Relaxed structures from a DFT study of an O vacancy near the interface of orthorhombic Hf0.5Zr0.5O2(100) on amorphous SiO2

They can include metastable forms and reference structures, such as a clean host or a free molecule. Learned potentials proposed many of the starting structures, and made any amorphous part.

A reaction's end (HHf25O173Si37Zr25, charge +1), relaxed in r2SCAN:
261
Lattice="11.3069 0 0 0.0483 11.343 0 0 0 25.8547" pbc="T T T"
O 11.191 10.261 0.017
O 6.741 1.047 0.112
O 2.862 6.001 0.105
O 9.307 1.846 0.243
O 4.93 7.658 0.224
O 0.346 6.763 0.276
O 7.256 8.831 0.269
O 4.879 4.104 0.39
O 2.447 10.921 0.367
Zr 2.423 1.829 0.942
Zr 9.111 4.091 0.921
Hf 1.09 4.965 0.934
Hf 3.546 9.296 1.061
Zr 11.291 8.585 1.16
Hf 5.917 2.756 1.328
Zr 4.628 5.835 1.26
Zr 6.83 10.697 1.262
Hf 10.463 0.592 1.42
Hf 8.228 7.373 1.384
O 8.796 10.717 1.735
O 4.257 1.573 1.77
O 10.915 3.669 1.816
O 6.58 6.179 1.843
O 1.853 8.425 1.877
O 7.684 3.303 2.407
O 2.026 3.388 2.449
O 5.329 10.07 2.411
O 0.93 1.07 2.458
O 9.913 7.906 2.539
O 3.194 5.566 2.634
O 8.887 5.589 2.581
O 6.489 1.011 2.728
O 4.155 7.903 2.664
O 11.037 10.213 2.677
O 0.692 6.107 2.928
O 5.284 3.999 3.001
O 7.49 8.631 2.982
O 3.009 10.705 3.026
O 9.78 1.604 3.098
Zr 4.599 0.493 3.612
Zr 0.258 2.834 3.608
Zr 7.047 5.096 3.633
Zr 2.416 7.309 3.612
Zr 9.264 9.674 3.708
Hf 7.948 1.797 4.008
Hf 3.428 4.06 4.006
Hf 10.297 6.28 4.005
Hf 5.649 8.572 3.959
Hf 1.251 10.865 3.975
O 3.486 1.966 4.459
O 10.328 4.219 4.52
O 5.816 6.508 4.474
O 1.244 8.775 4.505
O 8.086 11.082 4.522
O 0.5 1.263 5.037
O 5.06 10.32 5.036
O 7.294 3.537 5.058
O 2.753 5.792 5.119
O 9.571 8.069 5.054
O 1.674 3.537 5.247
O 8.463 5.81 5.233
O 6.173 1.28 5.334
O 3.942 8.063 5.276
O 10.707 10.363 5.274
O 4.681 4.232 5.724
O 0.18 6.498 5.724
O 6.958 8.792 5.69
O 2.465 11.06 5.727
O 9.161 1.995 5.764
Zr 2.302 1.78 6.286
Zr 9.1 4.064 6.296
Zr 4.574 6.324 6.281
Zr 0.069 8.609 6.27
Zr 6.846 10.872 6.287
Hf 10.36 0.608 6.606
Hf 8.121 7.407 6.594
Hf 3.646 9.658 6.618
Hf 5.858 2.86 6.661
Hf 1.358 5.114 6.661
O 6.428 6.215 7.131
O 1.92 8.531 7.147
O 4.129 1.732 7.2
O 10.936 3.963 7.19
O 8.675 10.812 7.18
O 0.812 1.113 7.621
O 7.615 3.425 7.74
O 3.139 5.636 7.708
O 9.883 7.939 7.658
O 5.396 10.22 7.672
O 11.035 10.198 7.84
O 8.785 5.67 7.878
O 4.271 7.965 7.891
O 6.519 1.149 7.993
O 1.974 3.376 7.968
O 9.749 1.746 8.439
O 5.239 3.94 8.445
O 0.742 6.251 8.371
O 7.504 8.541 8.353
O 3.051 10.801 8.394
Zr 6.941 5.214 8.933
Zr 2.494 7.413 8.889
Zr 9.204 9.729 8.896
Zr 4.731 0.628 8.977
Zr 0.152 2.86 8.957
Hf 10.203 6.412 9.207
Hf 1.202 10.823 9.153
Hf 3.43 4.017 9.341
Hf 5.693 8.697 9.303
Hf 7.911 1.925 9.366
O 5.672 6.594 9.72
O 1.213 8.761 9.685
O 10.353 4.356 9.906
O 3.499 1.956 10.002
O 8.264 11.277 9.972
O 0.596 1.196 10.157
O 2.691 5.787 10.288
O 9.615 8.14 10.264
O 5.148 10.451 10.277
O 8.411 5.969 10.442
O 10.697 10.377 10.374
O 7.297 3.708 10.463
O 3.871 8.183 10.593
O 6.173 1.461 10.657
O 1.58 3.515 10.677
O 7.02 8.951 10.963
O 4.633 4.292 11.076
O 11.312 6.515 11.106
O 9.171 2.22 11.166
O 2.267 10.842 11.162
Zr 4.442 6.383 11.471
Zr 0.132 8.677 11.462
Zr 2.162 1.545 11.559
Zr 9.053 4.275 11.553
Hf 10.021 0.44 11.674
Zr 6.743 10.971 11.7
Hf 1.213 5.16 11.829
Hf 8.227 7.566 11.857
Hf 5.915 3.064 12.14
O 6.374 6.381 12.186
Hf 3.345 9.506 12.326
O 1.801 8.259 12.373
O 8.484 11.125 12.59
O 0.275 1.508 12.694
O 10.834 3.986 12.741
O 2.862 5.862 12.863
O 9.893 8.193 12.926
O 10.995 10.353 12.944
O 3.481 1.092 13.01
O 8.786 5.837 13.044
O 5.133 10.418 13.112
O 6.087 1.293 13.174
O 7.469 3.824 13.28
O 4.581 7.701 13.253
O 1.858 3.385 13.384
O 7.269 8.306 13.55
Si 0.265 2.825 13.645
O 4.555 3.542 13.6
Si 6.099 7.24 13.607
Si 4.787 0.537 13.818
O 0.759 5.98 13.985
Si 10.312 9.344 14.019
Si 7.819 5.173 14.195
H 0.063 6.605 14.226
O 2.671 9.954 14.181
Si 3.195 3.603 14.423
Si 2.35 6.26 14.4
O 6.49 6.035 14.659
O 0.272 8.733 14.832
O 9.166 9.704 15.091
O 2.937 5.002 15.215
Si 1.831 9.067 15.218
O 2.521 7.578 15.273
O 4.764 0.701 15.444
O 2.925 2.441 15.507
O 8.718 5.035 15.532
O 0.289 0.436 15.891
Si 11.15 1.998 15.852
O 9.567 1.996 16.239
Si 4.149 1.885 16.404
O 9.445 7.463 16.422
O 5.14 3.175 16.58
Si 9.14 9.06 16.596
O 1.69 9.738 16.7
Si 9.401 5.883 16.756
O 0.651 2.905 16.933
O 10.87 5.244 17.002
Si 0.437 10.691 17.119
O 10.366 9.829 17.348
O 7.563 3.108 17.413
O 7.707 9.24 17.364
Si 8.887 2.27 17.696
Si 6.098 3.599 17.822
O 3.674 1.463 17.898
Si 11.239 3.958 17.943
O 6.142 5.181 18.208
O 8.679 5.628 18.157
O 0.611 0.217 18.471
O 8.525 0.905 18.471
O 9.946 3.167 18.538
Si 7.053 9 18.861
Si 7.371 5.885 19.047
O 5.606 2.735 19.095
O 0.851 4.388 19.177
O 5.445 9.084 19.178
O 7.359 7.473 19.263
Si 4.266 1.871 19.374
O 1.358 6.941 19.627
O 7.753 10.107 19.807
Si 8.547 0.138 19.901
O 0.716 9.454 19.862
Si 0.335 11.005 19.967
O 4.672 0.517 20.125
Si 1.243 5.469 20.297
O 10.093 11.137 20.326
O 3.331 2.693 20.425
O 7.511 5.171 20.48
Si 1.57 8.28 20.518
O 3.123 8.732 20.506
Si 4.729 8.808 20.631
O 2.686 5.142 20.917
O 7.97 1.107 21.043
O 1.097 0.448 21.103
O 5.127 4.396 21.226
O 5.269 7.456 21.346
Si 3.611 3.95 21.449
O 0.213 5.542 21.556
Si 4.729 0.172 21.711
Si 6.621 4.675 21.735
O 5.143 9.953 21.706
O 0.929 8.011 21.992
Si 7.288 1.722 22.349
O 7.274 3.325 22.301
O 3.324 0.415 22.418
O 5.806 1.097 22.478
Si 1.747 0.655 22.556
Si 0.421 6.648 22.742
O 6.517 5.8 22.896
Si 5.487 7.051 22.903
O 3.398 3.716 23.046
O 1.441 2.137 23.137
O 4.091 6.726 23.633
O 10.383 6.722 23.635
O 8.123 1.384 23.71
O 1.244 10.928 23.656
O 1.612 6.29 23.761
O 6.184 8.253 23.756
Si 2.536 2.863 24.129
Si 2.81 6.97 24.627
O 3.338 1.748 24.968
Si 7.939 1.878 25.222
Si 10.19 6.42 25.235
O 2.643 8.489 25.162
Si 1.143 11.095 25.245
Si 5.876 8.686 25.261
O 1.874 3.581 25.483
O 10.688 4.775 25.506
O 7.447 3.379 25.602
O 5.203 10.11 25.645
O 0.596 1.219 25.775
O 8.642 5.875 25.806
O 9.681 7.964 25.83

A reaction's end (HHf25O173Si37Zr25, charge +1), relaxed in r2SCAN:
261
Lattice="11.3069 0 0 0.0483 11.343 0 0 0 25.8547" pbc="T T T"
O 11.188 10.254 0.011
O 6.738 1.046 0.12
O 2.869 5.997 0.091
O 4.936 7.654 0.225
O 9.308 1.85 0.252
O 0.361 6.767 0.257
O 7.263 8.836 0.269
O 4.884 4.11 0.381
O 2.443 10.916 0.358
Zr 9.111 4.093 0.927
Zr 2.41 1.824 0.953
Hf 1.098 4.976 0.954
Hf 3.545 9.294 1.057
Zr 11.285 8.58 1.16
Hf 5.908 2.758 1.329
Zr 4.624 5.832 1.269
Zr 6.824 10.694 1.273
Hf 10.457 0.589 1.425
Hf 8.224 7.369 1.379
O 8.789 10.723 1.736
O 4.247 1.579 1.771
O 10.914 3.673 1.82
O 6.579 6.179 1.84
O 1.852 8.424 1.86
O 7.67 3.302 2.406
O 5.31 10.066 2.404
O 0.92 1.068 2.457
O 2.015 3.378 2.457
O 9.9 7.907 2.532
O 3.158 5.559 2.613
O 8.88 5.587 2.576
O 6.474 1.009 2.733
O 4.148 7.892 2.658
O 11.029 10.21 2.674
O 0.674 6.117 2.915
O 5.266 4.016 2.991
O 7.478 8.64 2.971
O 2.996 10.709 3.021
O 9.77 1.606 3.098
Zr 4.583 0.494 3.616
Zr 0.242 2.834 3.617
Zr 7.039 5.098 3.636
Zr 2.406 7.312 3.611
Zr 9.253 9.676 3.709
Hf 7.935 1.797 4.015
Hf 3.413 4.061 4.006
Hf 10.284 6.283 4.008
Hf 5.639 8.571 3.957
Hf 1.239 10.865 3.978
O 3.478 1.971 4.46
O 10.318 4.223 4.521
O 5.803 6.509 4.467
O 1.23 8.775 4.494
O 8.074 11.083 4.522
O 0.487 1.263 5.037
O 9.557 8.069 5.048
O 5.048 10.321 5.031
O 7.279 3.539 5.056
O 2.74 5.792 5.107
O 8.451 5.811 5.226
O 6.163 1.282 5.342
O 1.663 3.537 5.253
O 3.926 8.066 5.267
O 10.695 10.365 5.273
O 4.667 4.234 5.723
O 0.172 6.502 5.716
O 6.945 8.793 5.681
O 2.455 11.065 5.721
O 9.15 1.999 5.763
Zr 2.285 1.781 6.294
Zr 9.083 4.066 6.303
Zr 4.554 6.327 6.283
Zr 0.056 8.611 6.271
Zr 6.831 10.872 6.291
Hf 10.348 0.613 6.613
Hf 8.103 7.406 6.592
Hf 3.631 9.659 6.616
Hf 5.834 2.863 6.672
Hf 1.34 5.116 6.667
O 6.408 6.215 7.123
O 1.905 8.537 7.138
O 4.112 1.731 7.199
O 10.921 3.966 7.191
O 8.659 10.822 7.181
O 0.799 1.119 7.623
O 9.866 7.941 7.647
O 7.593 3.425 7.741
O 3.118 5.642 7.703
O 5.378 10.223 7.668
O 11.02 10.201 7.836
O 8.761 5.672 7.867
O 4.256 7.965 7.88
O 6.5 1.148 8.005
O 1.956 3.385 7.989
O 7.486 8.547 8.34
O 9.733 1.751 8.441
O 0.723 6.256 8.36
O 3.035 10.804 8.388
O 5.206 3.941 8.458
Zr 6.913 5.217 8.933
Zr 2.479 7.414 8.893
Zr 9.192 9.727 8.89
Zr 4.71 0.631 8.98
Zr 0.136 2.872 8.978
Hf 10.183 6.411 9.199
Hf 1.19 10.821 9.16
Hf 5.674 8.698 9.299
Hf 7.896 1.928 9.371
Hf 3.393 4.029 9.378
O 5.656 6.597 9.712
O 1.193 8.762 9.674
O 10.306 4.352 9.892
O 3.483 1.959 10.012
O 8.268 11.282 9.991
O 0.575 1.199 10.157
O 9.582 8.142 10.246
O 2.681 5.808 10.294
O 5.135 10.457 10.272
O 8.382 5.97 10.431
O 10.684 10.366 10.367
O 7.266 3.708 10.467
O 3.856 8.198 10.572
O 6.158 1.459 10.672
O 1.559 3.526 10.73
O 7.002 8.959 10.954
O 4.609 4.284 11.111
O 11.275 6.529 11.066
O 9.144 2.22 11.165
O 2.254 10.848 11.154
Zr 9.021 4.278 11.544
Zr 4.408 6.401 11.479
Zr 0.107 8.659 11.459
Zr 2.135 1.559 11.552
Hf 9.973 0.421 11.656
Zr 6.719 10.965 11.707
Hf 8.205 7.565 11.846
Hf 1.168 5.244 11.931
Hf 5.886 3.062 12.143
O 6.344 6.393 12.186
O 1.793 8.232 12.339
Hf 3.323 9.498 12.327
O 8.449 11.142 12.613
O 0.231 1.474 12.692
O 10.779 3.951 12.733
O 2.946 5.818 12.894
O 9.851 8.203 12.901
O 10.959 10.344 12.933
O 3.431 1.092 13.036
O 8.744 5.836 13.033
O 5.105 10.431 13.114
O 6.06 1.297 13.187
O 4.571 7.764 13.218
O 7.42 3.829 13.29
O 1.835 3.298 13.435
O 7.25 8.329 13.538
Si 0.232 2.81 13.594
Si 6.071 7.274 13.593
O 4.53 3.48 13.68
Si 4.751 0.547 13.807
O 0.736 5.908 13.841
Si 10.289 9.322 14.009
Si 7.772 5.191 14.18
O 2.647 9.932 14.182
Si 3.155 3.624 14.444
Si 2.213 6.214 14.37
O 6.456 6.068 14.655
O 0.238 8.787 14.863
O 9.14 9.687 15.092
O 2.466 7.534 15.246
Si 1.81 9.027 15.207
O 2.837 4.986 15.255
O 4.71 0.724 15.441
O 8.655 5.025 15.535
Si 11.082 1.91 15.742
O 2.885 2.525 15.672
O 0.283 0.398 15.886
O 9.573 2.006 16.269
Si 4.19 1.891 16.442
O 9.437 7.444 16.452
H 1.692 2.878 16.571
O 5.214 3.148 16.608
Si 9.137 9.043 16.589
Si 9.393 5.86 16.72
O 1.704 9.71 16.705
O 0.715 2.86 16.893
O 10.865 5.165 16.93
Si 0.443 10.637 17.121
O 7.71 9.242 17.37
O 10.36 9.81 17.357
O 7.625 3.097 17.512
Si 8.926 2.23 17.753
O 3.688 1.488 17.934
Si 6.144 3.588 17.866
Si 11.257 3.991 17.958
O 6.195 5.17 18.224
O 8.75 5.578 18.168
O 0.605 0.214 18.451
O 8.585 0.862 18.507
O 10.066 3.083 18.544
Si 7.087 8.977 18.87
O 5.635 2.726 19.131
O 0.933 4.413 19.125
Si 7.436 5.864 19.056
O 5.485 9.057 19.199
O 7.424 7.451 19.252
Si 4.295 1.865 19.416
O 1.413 6.947 19.616
O 0.79 9.465 19.837
O 7.799 10.066 19.831
Si 8.591 0.091 19.943
Si 0.378 11.006 19.965
O 4.688 0.498 20.142
Si 1.303 5.483 20.292
O 10.142 11.104 20.361
O 3.36 2.688 20.461
O 7.559 5.154 20.491
Si 1.611 8.283 20.521
O 3.167 8.716 20.545
Si 4.774 8.79 20.656
O 2.737 5.138 20.909
O 1.146 0.465 21.085
O 8 1.069 21.066
O 5.168 4.384 21.249
O 5.32 7.436 21.358
Si 3.65 3.951 21.481
O 0.25 5.534 21.528
Si 4.752 0.154 21.733
O 5.191 9.941 21.722
Si 6.666 4.663 21.751
O 0.92 8.01 21.968
O 7.322 3.306 22.296
O 3.345 0.383 22.435
Si 7.315 1.704 22.366
O 5.822 1.101 22.481
Si 1.77 0.657 22.56
Si 0.435 6.642 22.731
O 6.563 5.785 22.91
Si 5.524 7.032 22.92
O 1.472 2.145 23.125
O 3.417 3.729 23.07
O 4.12 6.703 23.628
O 10.397 6.698 23.621
O 1.237 10.937 23.647
O 8.135 1.364 23.728
O 1.641 6.293 23.729
O 6.207 8.242 23.766
Si 2.548 2.867 24.147
Si 2.832 6.964 24.618
O 3.341 1.743 24.975
O 2.667 8.486 25.137
Si 7.939 1.874 25.237
Si 10.198 6.412 25.231
Si 1.136 11.093 25.242
Si 5.883 8.684 25.267
O 1.876 3.579 25.494
O 10.695 4.775 25.513
O 7.447 3.377 25.598
O 5.207 10.108 25.638
O 0.59 1.217 25.771
O 8.644 5.87 25.798
O 9.685 7.955 25.818

A reaction's end (HHf25O173Si37Zr25, charge +1), relaxed in r2SCAN:
261
Lattice="11.3069 0 0 0.0483 11.343 0 0 0 25.8547" pbc="T T T"
O 11.186 10.263 0.022
O 6.738 1.048 0.118
O 2.855 6.003 0.11
O 4.928 7.66 0.225
O 9.304 1.851 0.251
O 0.341 6.767 0.273
O 7.253 8.836 0.264
O 4.876 4.106 0.387
O 2.442 10.922 0.366
Zr 2.417 1.832 0.941
Zr 9.107 4.094 0.921
Hf 1.085 4.967 0.933
Hf 3.542 9.294 1.05
Zr 11.283 8.586 1.161
Hf 5.912 2.759 1.327
Zr 4.624 5.836 1.261
Zr 6.825 10.696 1.264
Hf 10.458 0.595 1.425
Hf 8.222 7.377 1.38
O 8.791 10.724 1.737
O 4.251 1.579 1.77
O 10.91 3.671 1.818
O 6.577 6.183 1.841
O 1.848 8.432 1.87
O 7.678 3.306 2.406
O 2.02 3.391 2.447
O 5.315 10.076 2.406
O 0.925 1.074 2.462
O 9.903 7.911 2.536
O 3.188 5.57 2.633
O 8.883 5.591 2.575
O 6.483 1.012 2.733
O 4.149 7.907 2.656
O 11.028 10.218 2.686
O 0.686 6.115 2.92
O 5.278 4.006 2.997
O 7.481 8.648 2.972
O 3 10.715 3.036
O 9.775 1.608 3.102
Zr 4.589 0.5 3.612
Zr 0.253 2.836 3.61
Zr 7.044 5.099 3.63
Zr 2.409 7.318 3.606
Zr 9.257 9.679 3.71
Hf 7.943 1.8 4.011
Hf 3.422 4.064 4.002
Hf 10.292 6.286 4
Hf 5.639 8.583 3.952
Hf 1.242 10.871 3.983
O 3.483 1.973 4.464
O 10.324 4.225 4.518
O 5.811 6.518 4.465
O 1.234 8.78 4.5
O 8.086 11.088 4.53
O 0.493 1.27 5.046
O 9.565 8.074 5.044
O 5.055 10.33 5.036
O 7.29 3.542 5.054
O 2.749 5.799 5.112
O 1.669 3.543 5.245
O 8.458 5.815 5.221
O 6.174 1.285 5.343
O 3.933 8.076 5.264
O 10.705 10.366 5.298
O 4.677 4.24 5.718
O 0.178 6.507 5.715
O 6.953 8.804 5.677
O 2.457 11.071 5.733
O 9.159 1.999 5.768
Zr 2.293 1.788 6.292
Zr 9.096 4.067 6.29
Zr 4.572 6.335 6.267
Zr 0.067 8.611 6.275
Zr 6.847 10.876 6.29
Hf 10.354 0.617 6.628
Hf 8.114 7.415 6.578
Hf 3.638 9.67 6.612
Hf 5.844 2.868 6.661
Hf 1.358 5.123 6.654
O 6.419 6.224 7.116
O 1.92 8.541 7.136
O 4.123 1.731 7.201
O 10.934 3.984 7.189
O 8.669 10.825 7.199
O 0.814 1.12 7.638
O 9.876 7.94 7.634
O 7.603 3.432 7.731
O 3.14 5.647 7.701
O 5.385 10.235 7.676
O 8.764 5.673 7.854
O 4.278 7.975 7.869
O 11.016 10.212 7.892
O 6.514 1.153 8.006
O 1.976 3.391 7.97
O 7.501 8.562 8.328
O 9.749 1.773 8.439
O 5.224 3.947 8.445
O 0.747 6.265 8.354
O 3.042 10.806 8.409
Zr 6.918 5.228 8.926
Zr 2.516 7.41 8.873
Zr 9.194 9.726 8.917
Zr 4.723 0.641 8.982
Zr 0.159 2.881 8.965
Hf 10.196 6.386 9.16
Hf 1.201 10.833 9.19
Hf 5.687 8.72 9.287
Hf 7.904 1.963 9.351
Hf 3.414 4.043 9.365
O 5.676 6.625 9.7
O 1.227 8.761 9.663
O 10.312 4.348 9.876
O 3.5 1.97 10.011
O 8.336 11.325 10.004
O 0.565 1.21 10.177
O 9.622 8.11 10.208
O 2.705 5.818 10.288
O 5.157 10.471 10.29
O 8.397 5.981 10.422
O 7.293 3.728 10.453
O 10.718 10.329 10.487
O 3.875 8.22 10.57
O 6.188 1.471 10.661
O 1.581 3.532 10.696
O 7.069 9.006 10.902
O 4.651 4.311 11.075
O 11.3 6.495 11.062
O 9.144 2.249 11.161
O 2.255 10.865 11.176
Zr 0.171 8.551 11.404
Zr 4.429 6.416 11.473
Hf 9.968 0.494 11.628
Zr 2.162 1.594 11.561
Zr 9.048 4.313 11.55
Zr 6.751 10.994 11.707
Hf 8.217 7.595 11.807
Hf 1.212 5.207 11.948
Hf 5.917 3.09 12.142
O 6.373 6.438 12.165
O 1.827 8.244 12.341
Hf 3.36 9.528 12.329
O 8.509 11.126 12.608
O 0.257 1.481 12.71
O 10.804 3.942 12.723
O 9.86 8.393 12.819
O 2.976 5.838 12.878
O 3.477 1.068 13.008
O 8.798 5.908 13.028
O 5.142 10.436 13.119
O 6.105 1.307 13.17
O 4.597 7.793 13.211
O 11.005 10.502 13.202
O 7.466 3.894 13.261
O 1.866 3.313 13.367
O 7.275 8.378 13.491
Si 0.254 2.821 13.649
O 4.55 3.497 13.607
Si 6.104 7.314 13.576
H 0.44 10.943 13.649
Si 4.8 0.559 13.816
O 0.778 5.893 13.844
Si 10.261 9.282 14.103
Si 7.829 5.243 14.18
O 2.567 9.94 14.163
Si 3.186 3.573 14.43
Si 2.261 6.179 14.379
O 6.506 6.12 14.637
O 0.239 8.704 14.856
O 9.106 9.647 15.143
O 2.904 4.951 15.227
O 2.51 7.518 15.237
Si 1.814 8.985 15.222
O 4.784 0.696 15.443
O 2.923 2.398 15.51
O 8.705 5.062 15.523
O 0.313 0.402 15.869
Si 11.158 1.973 15.862
O 9.577 1.94 16.253
Si 4.153 1.868 16.41
O 9.457 7.453 16.498
O 5.133 3.166 16.587
Si 9.131 9.036 16.663
O 1.687 9.68 16.699
Si 9.415 5.861 16.762
O 0.654 2.858 16.96
O 10.867 5.192 17.008
Si 0.457 10.661 17.116
O 7.566 3.086 17.393
O 7.7 9.232 17.418
O 10.367 9.836 17.361
Si 8.877 2.234 17.699
Si 6.105 3.581 17.82
O 3.691 1.434 17.904
Si 11.232 3.917 17.958
O 6.15 5.159 18.215
O 8.685 5.594 18.162
O 0.643 0.197 18.459
O 8.485 0.877 18.477
O 9.939 3.119 18.549
Si 7.051 8.976 18.911
O 5.623 2.712 19.095
Si 7.382 5.857 19.055
O 0.835 4.356 19.196
O 5.445 9.066 19.208
O 7.362 7.444 19.289
Si 4.281 1.851 19.379
O 1.339 6.92 19.628
Si 8.542 0.122 19.913
O 0.705 9.44 19.858
O 7.762 10.079 19.857
Si 0.344 10.997 19.957
O 4.686 0.503 20.14
Si 1.234 5.449 20.301
O 10.103 11.149 20.304
O 3.34 2.679 20.421
O 7.519 5.139 20.488
Si 1.555 8.262 20.515
O 3.108 8.71 20.505
Si 4.711 8.788 20.65
O 2.683 5.128 20.912
O 1.105 0.434 21.098
O 7.975 1.092 21.058
O 5.127 4.388 21.224
Si 3.611 3.939 21.444
O 5.255 7.435 21.357
O 0.211 5.524 21.566
Si 4.726 0.156 21.727
Si 6.62 4.657 21.741
O 5.114 9.931 21.729
O 0.914 8.001 21.989
O 7.26 3.305 22.316
O 3.321 0.417 22.426
Si 7.288 1.703 22.364
O 5.812 1.065 22.5
Si 1.743 0.652 22.556
Si 0.414 6.638 22.744
O 6.519 5.784 22.9
Si 5.486 7.032 22.912
O 3.395 3.706 23.041
O 1.433 2.134 23.134
O 4.094 6.705 23.646
O 10.376 6.717 23.634
O 8.129 1.372 23.722
O 1.236 10.928 23.657
O 1.609 6.286 23.761
O 6.184 8.239 23.757
Si 2.529 2.861 24.126
Si 2.807 6.964 24.628
O 3.33 1.747 24.968
Si 7.937 1.877 25.228
Si 10.184 6.422 25.235
O 2.644 8.487 25.153
Si 1.137 11.097 25.246
Si 5.874 8.685 25.258
O 1.868 3.583 25.479
O 10.683 4.777 25.507
O 7.443 3.379 25.602
O 5.201 10.11 25.638
O 0.591 1.221 25.778
O 8.636 5.877 25.803
O 9.676 7.967 25.827
